Relaxed point defects in SmThAl6 (P-6m2)

Each is one defect in a periodic cell, named by the atoms that it adds and removes. Nearby atoms may have rearranged, and its site needn't be the most stable one. Unless it was free, the lattice is the bulk crystal's, which may come from another functional.

One interstitial H atom (Al12HSm2Th2), relaxed in r2SCAN with the lattice free:
17
Lattice="6.4678 0.0357 0 3.203 -5.6191 0 0 0 -9.1889" pbc="T T T"
Al 4.562 -4.902 -9.186
Al 8.351 -4.831 -9.186
H 5.545 -3.211 -9.186
Sm 3.271 -1.898 -9.186
Al 6.519 -1.514 -9.186
Al 3.218 -4.069 -6.88
Th 6.441 -3.728 -6.93
Al 1.393 -0.814 -6.877
Al 5.124 -0.767 -6.88
Al 4.586 -4.857 -4.592
Al 8.329 -4.818 -4.592
Sm 3.254 -1.889 -4.592
Al 6.491 -1.557 -4.592
Al 3.218 -4.069 -2.303
Th 6.441 -3.728 -2.254
Al 1.393 -0.814 -2.307
Al 5.124 -0.767 -2.303
